Relaxed surfaces of Cs4Au7Sn2 (R-3m)

Miller indices refer to the conventional cell with roughly a = 6.8 Å, c = 29.2 Å. A slab's termination, or an adsorbate's site, needn't be the most stable one. Unless it was free, the lattice is the bulk crystal's, which may come from another functional.

A (10-11) slab with H added as an adsorbate (28 Au, 16 Cs, 1 H and 8 Sn atoms), relaxed in RPBE with the first 37 atoms held:
53
Lattice="11.0593 0 0 4.6398 13.5545 0 0 0 28.5425" pbc="T T F"
Cs 14.277 9.903 6.869
Au 15.687 13.539 7.38
Cs 1.454 3.54 7.515
Au 4.802 5.982 7.888
Cs 5.666 1.837 8.028
Cs 7.605 8.775 8.106
Au 7.125 12.779 8.16
Au 11.266 8.869 8.449
Au 13.123 12.968 8.422
Au 9.367 2.011 8.454
Au 10.412 6.335 8.458
Sn 11.585 11.215 9.744
Sn 9.197 4.334 9.786
Sn 6.294 5.385 10.25
Sn 8.73 12.198 10.302
Cs 2.657 6.779 10.85
Cs 4.957 13.387 11.013
Au 4.782 3.683 11.749
Au 6.225 7.687 11.741
Au 7.184 10.447 11.73
Au 3.878 0.932 11.757
Cs 7.676 1.151 11.939
Au 10.877 3.833 11.865
Cs 9.989 7.924 11.907
Au 13.195 10.624 11.855
Au 2.291 2.962 13.037
Au 4.668 9.798 13.005
Cs 8.029 4.836 14.135
Cs 10.343 11.61 14.104
Au 4.824 2.137 14.187
Au 7.142 8.927 14.178
Au 10.835 2.314 14.313
Au 11.794 5.073 14.301
Au 13.237 9.077 14.293
Au 14.141 11.828 14.286
Cs 6.642 12.927 15.029
Cs 4.303 5.981 15.193
Sn 9.303 0.558 15.745
Sn 11.666 7.398 15.723
Sn 6.425 1.54 16.293
Sn 8.817 8.402 16.262
Au 6.724 3.878 17.605
Au 7.609 6.396 17.595
Au 8.686 10.736 17.586
Au 9.53 13.347 17.626
Cs 10.363 3.898 17.945
Au 15.546 13.51 17.894
Au 12.955 6.734 18.033
Cs 12.38 10.976 17.99
Cs 5.568 9.206 18.573
Au 6.981 12.736 18.669
Cs 3.729 2.862 19.208
H 2.72 6.215 19.388

A (10-11) slab (28 Au, 16 Cs and 8 Sn atoms), relaxed in RPBE with the first 37 atoms held:
52
Lattice="11.0593 0 0 4.6398 13.5545 0 0 0 28.5425" pbc="T T F"
Cs 14.277 9.903 6.869
Au 15.687 13.539 7.38
Cs 1.454 3.54 7.515
Au 4.802 5.982 7.888
Cs 5.666 1.837 8.028
Cs 7.605 8.775 8.106
Au 7.125 12.779 8.16
Au 11.266 8.869 8.449
Au 13.123 12.968 8.422
Au 9.367 2.011 8.454
Au 10.412 6.335 8.458
Sn 11.585 11.215 9.744
Sn 9.197 4.334 9.786
Sn 6.294 5.385 10.25
Sn 8.73 12.198 10.302
Cs 2.657 6.779 10.85
Cs 4.957 13.387 11.013
Au 4.782 3.683 11.749
Au 6.225 7.687 11.741
Au 7.184 10.447 11.73
Au 3.878 0.932 11.757
Cs 7.676 1.151 11.939
Au 10.877 3.833 11.865
Cs 9.989 7.924 11.907
Au 13.195 10.624 11.855
Au 2.291 2.962 13.037
Au 4.668 9.798 13.005
Cs 8.029 4.836 14.135
Cs 10.343 11.61 14.104
Au 4.824 2.137 14.187
Au 7.142 8.927 14.178
Au 10.835 2.314 14.313
Au 11.794 5.073 14.301
Au 13.237 9.077 14.293
Au 14.141 11.828 14.286
Cs 6.642 12.927 15.029
Cs 4.303 5.981 15.193
Sn 9.302 0.56 15.748
Sn 11.723 7.376 15.787
Sn 6.437 1.54 16.291
Sn 8.813 8.418 16.259
Au 6.731 3.884 17.602
Au 7.589 6.419 17.589
Au 8.655 10.741 17.598
Au 9.535 13.346 17.621
Cs 10.4 3.985 17.932
Au 15.548 13.538 17.893
Cs 12.354 10.911 18.023
Au 13.215 6.82 18.148
Cs 5.514 9.211 18.57
Au 6.981 12.762 18.675
Cs 3.713 2.835 19.168
